Relaxed crystal structures

MgHf16Zr16N32 (R3m), no spin, relaxed in r2SCAN:
{"group": "R3m", "cell": {"a": 13.026, "c": 15.969}, "sites": [["Mg", "3a", 0, 0, 0.2547], ["N", "3a", 0, 0, 0.1383], ["Hf", "3a", 0, 0, 0.0092], ["Hf", "18c", 0.2523, 0.0014, -0.0023], ["Hf", "9b", 0.4991, 0.5009, 0], ["Hf", "9b", 0.2435, 0.7565, 0.009], ["Hf", "9b", 0.7491, 0.2509, 0.0015], ["Zr", "3a", 0, 0, 0.4984], ["Zr", "18c", 0.2481, -0.0024, 0.4996], ["Zr", "9b", 0.5002, 0.4998, 0.5006], ["Zr", "9b", 0.2514, 0.7486, 0.5005], ["Zr", "9b", 0.7574, 0.2426, 0.4974], ["N", "18c", 0.2538, -0.0017, 0.2532], ["N", "9b", 0.4989, 0.5011, 0.2533], ["N", "9b", 0.2506, 0.7494, 0.2542], ["N", "9b", 0.7488, 0.2512, 0.2556], ["N", "3a", 0, 0, 0.7465], ["N", "18c", 0.2489, 0.0009, 0.7462], ["N", "9b", 0.4982, 0.5018, 0.7473], ["N", "9b", 0.2381, 0.7619, 0.7394], ["N", "9b", 0.7511, 0.2489, 0.7494]]}
